Relaxed surfaces of TaCrO4 (I41md)

Miller indices refer to the conventional cell with roughly a = 6.6 Å, c = 6.0 Å. A slab's termination, or an adsorbate's site, needn't be the most stable one. Unless it was free, the lattice is the bulk crystal's, which may come from another functional.

A (100) slab (16 Cr, 64 O and 16 Ta atoms), relaxed in r2SCAN+rVV10:
96
Lattice="8.8961 0 0 -0.7876 8.8627 0 0 0 27.3584" pbc="T T F"
O 5.436 1.085 7.349
O 0.595 5.517 7.349
O 7.447 3.276 7.436
O 2.605 7.707 7.436
Ta 8.496 4.426 8.424
Ta 3.655 8.857 8.424
O 7.897 0.772 8.641
O 2.901 1.356 8.611
Cr 6.427 2.163 8.63
O 1.094 3.015 8.613
O 4.913 3.511 8.639
O 3.055 5.203 8.641
O 6.955 5.788 8.611
Cr 1.585 6.594 8.63
O 5.149 7.446 8.613
O 0.072 7.942 8.639
Cr 0.956 1.051 8.878
Cr 5.01 5.482 8.878
Ta 3.026 3.304 8.982
Ta 7.081 7.735 8.982
O 5.375 1.017 9.965
O 7.441 3.268 9.979
O 0.533 5.449 9.965
O 2.599 7.699 9.979
O 0.945 1.035 10.772
O 3.004 3.28 10.82
O 5 5.467 10.772
O 7.058 7.711 10.82
Cr 5.426 1.072 11.886
Ta 7.498 3.33 11.852
Cr 0.584 5.504 11.886
Ta 2.656 7.762 11.852
O 3.428 0.825 12.015
O 7.404 1.302 12.008
O 5.484 3.062 12.009
O 0.521 3.493 12.017
O 7.482 5.256 12.015
O 2.562 5.733 12.008
O 0.642 7.493 12.009
O 4.575 7.924 12.017
Cr 1.988 2.173 12.093
Cr 6.043 6.604 12.093
Ta 0.022 0.023 12.238
Ta 4.076 4.454 12.238
O 0.994 1.09 13.421
O 3.007 3.284 13.357
O 5.048 5.521 13.421
O 7.061 7.715 13.357
O 5.442 1.09 13.937
O 0.6 5.521 13.937
O 7.455 3.284 14.001
O 2.613 7.715 14.001
Ta 4.47 0.023 15.12
Ta -0.372 4.454 15.12
O 7.876 0.825 15.343
Cr 6.436 2.173 15.265
O 1.036 3.062 15.349
O 4.969 3.493 15.342
O 3.034 5.256 15.343
Cr 1.594 6.604 15.265
O 5.09 7.493 15.349
O 0.127 7.924 15.342
O 2.956 1.302 15.351
O 7.01 5.733 15.351
Cr 0.978 1.072 15.473
Ta 3.05 3.33 15.506
Cr 5.032 5.504 15.473
Ta 7.104 7.762 15.506
O 7.452 3.28 16.539
O 2.61 7.711 16.539
O 5.393 1.035 16.586
O 0.552 5.467 16.586
O 0.927 1.017 17.393
O 2.993 3.268 17.379
O 4.981 5.449 17.393
O 7.047 7.699 17.379
Ta 7.474 3.304 18.377
Ta 2.632 7.735 18.377
Cr 5.404 1.051 18.481
Cr 0.562 5.482 18.481
O 3.449 0.772 18.717
O 7.349 1.356 18.747
Cr 1.979 2.163 18.729
O 5.543 3.015 18.745
O 0.465 3.511 18.72
O 7.503 5.203 18.717
O 2.507 5.788 18.747
Cr 6.033 6.594 18.729
O 0.701 7.446 18.745
O 4.52 7.942 18.72
Ta 4.048 4.426 18.935
Ta 8.103 8.857 18.935
O 2.999 3.276 19.922
O 7.053 7.707 19.922
O 0.988 1.085 20.009
O 5.043 5.517 20.009

A (110) slab (12 Cr, 48 O and 12 Ta atoms), relaxed in r2SCAN+rVV10:
72
Lattice="5.5281 0 0 0.9962 10.086 0 0 0 28.3514" pbc="T T F"
O 4.185 0.817 7.409
O 5.711 3.393 7.398
O 1.92 5.86 7.409
O 3.445 8.436 7.398
Cr 4.374 2.449 8.431
Ta 0.658 4.908 8.364
Cr 2.108 7.492 8.431
Ta 3.92 9.951 8.364
O 2.65 1.703 9.184
O 4.342 4.291 9.231
O 5.912 6.746 9.184
O 2.076 9.334 9.231
O 5.478 1.71 9.808
O 1.673 4.207 9.787
O 3.212 6.753 9.808
O 4.935 9.25 9.787
Cr 1.635 2.445 10.653
Ta 3.353 5.035 10.71
Cr 4.897 7.488 10.653
Ta 1.088 10.078 10.71
O 1.606 0.685 11.61
O 3.223 3.213 11.558
O 4.868 5.728 11.61
O 0.957 8.256 11.558
O 4.347 0.689 12.126
O 0.461 3.205 12.097
O 2.081 5.732 12.126
O 3.723 8.248 12.097
Ta 4.452 2.501 12.998
Cr 0.51 4.982 13.035
Ta 2.186 7.544 12.998
Cr 3.772 10.025 13.035
O 2.813 1.703 13.922
O 4.404 4.2 13.914
O 6.076 6.746 13.922
O 2.138 9.243 13.914
O 5.578 1.701 14.427
O 1.64 4.201 14.439
O 3.312 6.744 14.427
O 4.902 9.244 14.439
Cr 3.275 4.981 15.317
Cr 1.009 10.024 15.317
Ta 1.687 2.501 15.352
Ta 4.949 7.544 15.352
O 1.586 0.688 16.223
O 4.848 5.731 16.223
O 3.222 3.204 16.255
O 0.957 8.247 16.255
O 4.374 0.689 16.741
O 2.108 5.732 16.741
O 0.457 3.213 16.791
O 3.72 8.256 16.791
Ta 0.593 5.034 17.639
Ta 3.855 10.077 17.639
Cr 4.399 2.445 17.7
Cr 2.133 7.488 17.7
O 2.715 1.708 18.543
O 5.977 6.751 18.543
O 4.44 4.209 18.564
O 2.174 9.252 18.564
O 1.582 4.288 19.115
O 4.844 9.331 19.116
O 5.415 1.703 19.171
O 3.149 6.746 19.171
Cr 1.612 2.448 19.921
Cr 4.875 7.491 19.921
Ta 3.424 4.908 19.987
Ta 1.158 9.951 19.987
O 1.425 0.814 20.943
O 4.687 5.857 20.943
O 2.948 3.393 20.954
O 6.21 8.436 20.954
